Relaxed structures from a DFT study of an O vacancy in a stack of amorphous Al2O3 between Mo(110) electrodes

They can include metastable forms and reference structures, such as a clean host or a free molecule. Learned potentials proposed many of the starting structures, and made any amorphous part.

A periodic cell (Al66Mo80O99), relaxed in HSE06:
245
Lattice="10.3305 0 0 -0.961 10.8722 0 0.2817 -0.5914 27.2371" pbc="T T T"
Mo 5.816 7.63 0.004
Mo 3.219 8.207 0.04
Mo 8.311 9.546 0.032
Mo 1.256 0.724 0.067
Mo 8.942 1.4 0.096
Mo 3.637 2.8 0.109
Mo 8.737 4.193 0.07
Mo 6.097 4.958 0.131
Mo 0.825 6.139 0.102
Mo 8.542 6.856 0.101
Mo 5.452 10.531 0.074
Mo 7.03 8.642 2.143
Mo 7.777 0.502 2.202
Mo 5.104 1.182 2.207
Mo 2.493 1.82 2.173
Mo -0.133 2.51 2.217
Mo 7.524 3.169 2.22
Mo 4.89 3.89 2.186
Mo 2.27 4.536 2.21
Mo -0.341 5.172 2.202
Mo 7.303 5.939 2.221
Mo 4.634 6.601 2.224
Mo 2.003 7.226 2.189
Mo -0.63 7.921 2.217
Mo 4.375 9.335 2.165
Mo 1.768 9.969 2.169
Mo -0.851 10.645 2.215
Mo 3.928 0.141 4.402
Mo 1.304 0.778 4.44
Mo 8.972 1.476 4.431
Mo 6.334 2.172 4.412
Mo 3.682 2.842 4.436
Mo 1.057 3.487 4.389
Mo 8.739 4.201 4.432
Mo 6.09 4.88 4.43
Mo 3.452 5.544 4.412
Mo 0.817 6.229 4.411
Mo 8.49 6.927 4.38
Mo 5.835 7.62 4.418
Mo 3.202 8.298 4.427
Mo 0.59 8.946 4.42
Mo 8.244 9.647 4.439
Mo 5.607 10.324 4.407
Mo 5.156 1.127 6.633
Mo -0.126 2.51 6.643
Mo 7.575 3.206 6.645
Mo -0.358 5.188 6.562
Mo 7.276 5.889 6.612
Mo 4.671 6.628 6.613
Mo 2.017 7.25 6.649
Mo -0.606 7.939 6.62
Mo 7.032 8.653 6.618
Mo 4.396 9.308 6.638
Mo -0.864 10.667 6.617
Mo 7.789 0.491 6.663
Mo 2.501 1.835 6.667
Mo 4.917 3.855 6.685
Mo 2.271 4.572 6.653
Mo 1.77 9.961 6.671
Mo 8.552 6.874 8.597
Mo 3.385 5.447 8.738
Mo 5.783 7.572 8.717
Mo 0.531 9.007 8.748
Mo 3.908 0.125 8.807
Mo 9.174 1.478 8.768
Mo 3.743 2.785 8.803
Mo 8.808 4.236 8.832
Mo 3.215 8.152 8.818
Mo 1.374 0.727 8.893
Mo 6.271 2.12 8.915
Mo 0.963 3.637 8.857
Mo 5.998 4.94 8.854
Mo 0.681 6.295 8.915
Mo 8.261 9.632 8.927
Mo 5.658 10.422 8.882
O 7.206 3.723 9.948
O 2.711 4.029 10.216
O 9.809 3.065 10.257
O 1.326 7.707 10.337
O 4.416 7.783 10.688
O 4.006 -0.198 11.007
Al 7.822 0.583 11.021
O 1.204 1.009 10.989
Al 8.311 7.755 10.994
Al 4.483 9.546 11.124
Al 9.475 10.452 11.11
Al 4.962 1.445 11.15
O 5.554 5.007 11.153
Al 5.363 6.634 11.612
Al 6.943 4.01 11.714
O 3.44 1.985 11.949
O 7.99 2.245 11.89
Al 2.587 3.488 11.908
Al 2.558 0.351 11.966
O 6.959 7.302 12.03
Al 0.825 8.031 12.031
O 8.54 4.761 12.138
O 0.487 9.742 12.143
Al 9.584 3.262 12.164
O 9.064 -0.082 12.262
O 9.532 7.348 12.325
O 0.955 3.752 12.541
O 5.891 1.06 12.721
O 4.132 9.419 12.906
O 4.916 6.911 13.329
O 6.277 3.543 13.352
O 3.255 4.212 13.405
Al 8.995 5.945 13.352
O 1.914 7.6 13.386
Al 7.401 2.134 13.601
O 3.048 0.125 13.732
Al 4.856 0.131 13.8
Al 6.61 7.424 13.787
Al 3.614 8.004 13.777
O 9.054 2.934 13.989
Al 7.892 10.39 13.956
Al 1.58 4.48 14.204
Al 4.762 3.751 14.269
O 0.146 5.725 14.274
O 6.989 8.985 14.255
O 7.624 6.156 14.488
O 7.752 0.752 14.688
O 10.4 -0.273 14.851
Al 1.858 -0.279 14.975
Al 1.142 7.054 15.081
O 4.586 2.244 15.157
O 1.066 3.197 15.278
O 5.172 5.134 15.338
O 2.372 5.755 15.333
O 4.426 10.452 15.36
O 3.825 7.939 15.56
O 1.273 8.957 15.627
Al 9.592 3.314 15.675
Al 3.924 6.186 16.013
Al 6.972 -0.032 16.123
Al 6.832 5.389 16.11
O 2.078 1.015 16.173
O 7.926 3.876 16.222
Al 3.731 1.565 16.508
Al 9.927 -0.039 16.569
O 0.355 6.964 16.747
Al 3.703 9.423 16.698
O 7.483 9.939 16.692
O 9.824 1.729 16.879
Al 1.358 2.644 17.031
O 6.758 6.936 16.978
O 6.786 1.283 17.306
O 0.201 4.082 17.281
Al 0.757 8.562 17.384
O 4.261 0.226 17.506
Al 7.022 3.011 17.587
Al 6.783 8.536 17.62
O 5.264 9.54 17.591
O -0.272 9.987 17.598
O 3.096 2.786 17.685
O 6.02 4.423 17.669
O 4.025 6.209 17.721
Al 0.392 5.656 17.951
O 2.567 8.663 17.998
Al 5.7 0.352 18.652
Al 9.533 1.92 18.679
O 8.275 3.138 18.897
Al 5.272 5.486 18.876
O 1.732 6.167 19.008
Al 3.231 7.176 18.99
O 0.829 2.314 19.148
O 9.363 0.262 19.201
O 0.354 8.417 19.213
O 5.469 2.12 19.291
Al 3.886 2.893 19.286
O 9.554 5.883 19.253
O 7.353 8.561 19.312
Al -0.574 9.933 19.459
Al 2.164 9.621 19.606
Al 8.371 4.712 19.743
O 4.944 7.125 19.741
O 3.918 4.569 19.837
O 3.727 10.274 19.916
O 1.866 -0.091 20.057
O 6.901 0.295 20.059
O 6.681 5.171 20.069
Al 0.783 6.994 20.319
Al 7.375 10.142 20.376
Al 1.525 1.575 20.577
Al 6.421 7.632 20.62
O 2.381 8.13 20.552
O 3.183 2.112 20.745
Al 6.458 1.873 20.909
O 9.014 9.827 21.169
O 9.075 4.564 21.408
Al 3.202 5.012 21.432
O 6.245 9.182 21.447
Al 4.696 10.081 21.388
O 8.059 2.051 21.517
O 5.585 3.288 21.647
O 1.9 6.134 21.685
O -0.362 7.456 21.651
Al 6.146 4.971 21.913
O 7.248 6.608 21.91
O 0.528 2.018 22.027
O 4.583 5.847 22.145
O 5.374 0.841 22.179
Al 9.303 2.965 22.173
Al 8.946 6.16 22.162
Al 4.158 2.426 22.29
Al 2.629 7.712 22.365
O 3.882 8.963 22.512
O 2.909 3.744 22.625
Al -0.48 9.067 22.606
O 1.346 -0.287 23.48
O 1.222 8.31 23.508
Al 0.652 1.317 23.725
O 8.375 8.88 23.677
O 6.135 4.71 23.77
O 9.236 3.487 23.855
O 8.884 6.15 23.91
Al 4.772 5.97 23.961
O 5.852 7.399 24.034
O 5.741 10.223 24.015
Al 5.477 0.703 24.104
O 9.263 0.951 24.105
O 4.37 2.168 24.054
O 3.321 7.138 24.081
Al 7.591 7.337 24.221
Al 4.602 8.767 24.215
Al 2.353 3.946 24.327
Al 7.466 10.283 24.289
O 1.145 5.309 24.495
Al 1.5 9.804 24.738
O 3.305 10.237 24.735
O 6.7 1.951 24.767
O 1.459 2.49 24.768
Al 5.461 3.418 24.884
O 3.888 4.673 24.946
Al 9.718 4.888 24.934
Al 1.679 7.024 24.91
Al 8.44 2.356 25.028
O 7.753 7.444 26.009
O 7.509 10.148 26.048
O 4.949 8.442 26.052
Mo 4.16 -0.356 27.119
Mo 1.281 2.811 27.099
Mo 3.77 4.994 27.147
Mo 6.567 1.686 27.207
Mo 0.879 8.401 27.187
